Relaxed structures: Fm-3m NaBr(110) on Pnnm RuAs2(010)

4 cells of NaBr(110) on 6 of RuAs2(010), with [001] along [001]; the film is strained by +1.6% and −2.3% in the plane and +0.9% along its normal. The learned potential PET-MAD placed the film on the substrate, for up to three pairs of terminations. DFT then relaxed up to 6 Å on each side of the interface, with the rest of the substrate held and the rest of the film rigid, and the same atoms of each slab alone.

The interface (96 As, 36 Br, 36 Na and 48 Ru atoms), relaxed in r2SCAN+rVV10:
216
Lattice="5.9833 0 0 0 16.2823 0 0 0 56" pbc="T T F"
As 0.002 4.524 6.838
As 2.994 4.524 6.838
As 0.002 9.951 6.838
As 2.994 9.951 6.838
As 0.002 15.379 6.838
As 2.994 15.379 6.838
Ru 1.497 2.789 7.782
Ru 4.488 2.789 7.782
Ru 1.497 8.216 7.782
Ru 4.488 8.216 7.782
Ru 1.497 13.643 7.782
Ru 4.488 13.643 7.782
As 0.007 0.959 8.495
As 2.999 0.959 8.495
As 0.007 6.386 8.495
As 2.999 6.386 8.495
As 0.007 11.814 8.495
As 2.999 11.814 8.495
As 1.502 3.649 9.963
As 4.494 3.649 9.963
As 1.502 9.077 9.963
As 4.494 9.077 9.963
As 1.502 14.504 9.963
As 4.494 14.504 9.963
Ru 0.006 0.01 10.777
Ru 2.998 0.01 10.777
Ru 0.006 5.437 10.777
Ru 2.998 5.437 10.777
Ru 0.006 10.864 10.777
Ru 2.998 10.864 10.777
As 1.502 1.773 11.606
As 4.494 1.773 11.606
As 1.502 7.2 11.606
As 4.494 7.2 11.606
As 1.502 12.628 11.606
As 4.494 12.628 11.606
As 0 4.502 13.036
As 2.992 4.502 13.036
As 0 9.93 13.036
As 2.992 9.93 13.036
As 0 15.357 13.036
As 2.992 15.357 13.036
Ru 1.496 2.714 13.863
Ru 4.487 2.714 13.863
Ru 1.496 8.141 13.863
Ru 4.487 8.141 13.863
Ru 1.496 13.569 13.863
Ru 4.487 13.569 13.863
As 0 0.925 14.69
As 2.992 0.925 14.69
As 0 6.353 14.69
As 2.992 6.353 14.69
As 0 11.78 14.69
As 2.992 11.78 14.69
As 1.496 3.639 16.132
As 4.487 3.639 16.132
As 1.496 9.066 16.132
As 4.487 9.066 16.132
As 1.496 14.494 16.132
As 4.487 14.494 16.132
Ru 0 0 16.959
Ru 2.992 0 16.959
Ru 0 5.427 16.959
Ru 2.992 5.427 16.959
Ru 0 10.855 16.959
Ru 2.992 10.855 16.959
As 1.496 1.789 17.786
As 4.487 1.789 17.786
As 1.496 7.216 17.786
As 4.487 7.216 17.786
As 1.496 12.643 17.786
As 4.487 12.643 17.786
As 0 4.502 19.229
As 2.992 4.502 19.229
As 0 9.93 19.229
As 2.992 9.93 19.229
As 0 15.357 19.229
As 2.992 15.357 19.229
Ru 1.496 2.714 20.056
Ru 4.487 2.714 20.056
Ru 1.496 8.141 20.056
Ru 4.487 8.141 20.056
Ru 1.496 13.569 20.056
Ru 4.487 13.569 20.056
As 0 0.925 20.883
As 2.992 0.925 20.883
As 0 6.353 20.883
As 2.992 6.353 20.883
As 0 11.78 20.883
As 2.992 11.78 20.883
As 1.496 3.639 22.325
As 4.487 3.639 22.325
As 1.496 9.066 22.325
As 4.487 9.066 22.325
As 1.496 14.494 22.325
As 4.487 14.494 22.325
Ru 0 0 23.152
Ru 2.992 0 23.152
Ru 0 5.427 23.152
Ru 2.992 5.427 23.152
Ru 0 10.855 23.152
Ru 2.992 10.855 23.152
As 1.496 1.789 23.979
As 4.487 1.789 23.979
As 1.496 7.216 23.979
As 4.487 7.216 23.979
As 1.496 12.643 23.979
As 4.487 12.643 23.979
As 2.983 4.469 25.409
As 5.979 4.501 25.43
As 2.987 9.895 25.399
As 5.978 9.925 25.427
As 2.987 15.334 25.416
As 5.978 15.353 25.428
Ru 1.475 2.714 26.249
Ru 4.492 2.724 26.235
Ru 1.479 8.139 26.237
Ru 4.491 8.138 26.237
Ru 1.483 13.564 26.245
Ru 4.488 13.564 26.244
As 2.983 0.934 27.048
As 2.981 6.353 27.032
As 2.984 11.776 27.02
As 5.97 0.926 27.095
As 5.975 6.363 27.099
As 5.975 11.789 27.099
As 1.452 3.658 28.535
As 4.49 3.661 28.518
As 1.472 9.076 28.508
As 4.478 9.072 28.506
As 1.486 14.485 28.531
As 4.468 14.484 28.532
Ru 2.976 0.06 29.192
Ru 2.974 5.473 29.18
Ru 2.978 10.882 29.154
Ru 5.966 0.034 29.276
Ru 5.96 5.556 29.305
Ru 5.962 10.928 29.284
As 1.487 1.802 30.164
As 4.438 1.796 30.155
As 1.53 7.268 30.184
As 4.402 7.268 30.186
As 1.542 12.609 30.184
As 4.407 12.635 30.188
Br 0.08 15.167 31.806
Br 5.813 10.021 32.149
Br 5.868 5.114 32.205
Na 2.788 9.695 32.316
Na 2.855 14.126 32.445
Na 2.844 5.589 32.576
Na 2.053 1.738 33.022
Br 5.123 1.803 33.333
Na 5.785 7.716 34.166
Br 2.775 11.885 34.417
Br 2.782 7.795 34.471
Na 5.77 11.791 34.475
Br 2.558 15.811 34.795
Na 5.586 15.905 34.821
Br 2.508 3.881 34.863
Na 5.553 3.858 34.944
Br 5.738 9.818 36.611
Br 5.629 5.946 36.749
Na 2.746 9.847 36.66
Br 5.644 13.793 36.707
Na 2.704 1.7 36.798
Na 2.636 5.875 36.824
Na 2.654 13.829 36.788
Br 5.686 1.699 36.957
Br 2.686 3.747 38.887
Na 5.678 3.747 38.887
Br 2.686 7.818 38.887
Na 5.678 7.818 38.887
Br 2.686 11.888 38.887
Na 5.678 11.888 38.887
Br 2.686 15.959 38.887
Na 5.678 15.959 38.887
Na 2.686 1.712 40.987
Br 5.678 1.712 40.987
Na 2.686 5.782 40.987
Br 5.678 5.782 40.987
Na 2.686 9.853 40.987
Br 5.678 9.853 40.987
Na 2.686 13.924 40.987
Br 5.678 13.924 40.987
Br 2.686 3.747 43.088
Na 5.678 3.747 43.088
Br 2.686 7.818 43.088
Na 5.678 7.818 43.088
Br 2.686 11.888 43.088
Na 5.678 11.888 43.088
Br 2.686 15.959 43.088
Na 5.678 15.959 43.088
Na 2.683 1.713 45.157
Br 5.678 1.711 45.206
Na 2.683 5.784 45.157
Br 5.678 5.781 45.206
Na 2.683 9.854 45.157
Br 5.678 9.852 45.206
Na 2.683 13.925 45.157
Br 5.678 13.923 45.206
Br 2.688 3.748 47.257
Br 2.688 7.819 47.257
Br 2.688 11.889 47.257
Br 2.688 15.96 47.257
Na 5.685 3.75 47.38
Na 5.685 7.821 47.38
Na 5.685 11.891 47.38
Na 5.685 15.962 47.38
Na 2.689 1.713 49.215
Na 2.689 5.784 49.215
Na 2.689 9.854 49.215
Na 2.689 13.925 49.215
Br 5.681 1.711 49.432
Br 5.681 5.782 49.432
Br 5.681 9.852 49.432
Br 5.681 13.923 49.432

The strained slab of Fm-3m NaBr(110) alone (36 Br and 36 Na atoms), relaxed in r2SCAN+rVV10:
72
Lattice="5.9833 0 0 0 16.2823 0 0 0 30.24" pbc="T T F"
Br 5.613 1.722 6.676
Br 5.613 5.793 6.676
Br 5.613 9.863 6.676
Br 5.613 13.934 6.676
Na 2.62 1.727 6.89
Na 2.62 5.797 6.89
Na 2.62 9.868 6.89
Na 2.62 13.939 6.89
Na 5.613 3.76 8.727
Na 5.613 7.831 8.727
Na 5.613 11.901 8.727
Na 5.613 15.972 8.727
Br 2.62 3.762 8.85
Br 2.62 7.832 8.85
Br 2.62 11.903 8.85
Br 2.62 15.974 8.85
Na 2.621 1.726 10.947
Br 5.612 1.724 10.903
Na 2.621 5.797 10.947
Br 5.612 5.795 10.903
Na 2.621 9.867 10.947
Br 5.612 9.865 10.903
Na 2.621 13.938 10.947
Br 5.612 13.936 10.903
Br 2.622 3.76 13.019
Na 5.613 3.76 13.019
Br 2.622 7.831 13.019
Na 5.613 7.831 13.019
Br 2.622 11.901 13.019
Na 5.613 11.901 13.019
Br 2.622 15.972 13.019
Na 5.613 15.972 13.019
Na 2.622 1.725 15.119
Br 5.613 1.725 15.119
Na 2.622 5.796 15.119
Br 5.613 5.796 15.119
Na 2.622 9.866 15.119
Br 5.613 9.866 15.119
Na 2.622 13.937 15.119
Br 5.613 13.937 15.119
Br 2.622 3.76 17.22
Na 5.613 3.76 17.22
Br 2.622 7.831 17.22
Na 5.613 7.831 17.22
Br 2.622 11.901 17.22
Na 5.613 11.901 17.22
Br 2.622 15.972 17.22
Na 5.613 15.972 17.22
Na 2.618 1.726 19.289
Br 5.614 1.724 19.338
Na 2.618 5.797 19.289
Br 5.614 5.795 19.338
Na 2.618 9.867 19.289
Br 5.614 9.865 19.338
Na 2.618 13.938 19.289
Br 5.614 13.936 19.338
Br 2.623 3.761 21.389
Br 2.623 7.832 21.389
Br 2.623 11.903 21.389
Br 2.623 15.973 21.389
Na 5.62 3.763 21.512
Na 5.62 7.834 21.512
Na 5.62 11.904 21.512
Na 5.62 15.975 21.512
Na 2.624 1.726 23.347
Na 2.624 5.797 23.347
Na 2.624 9.867 23.347
Na 2.624 13.938 23.347
Br 5.617 1.724 23.564
Br 5.617 5.795 23.564
Br 5.617 9.865 23.564
Br 5.617 13.936 23.564
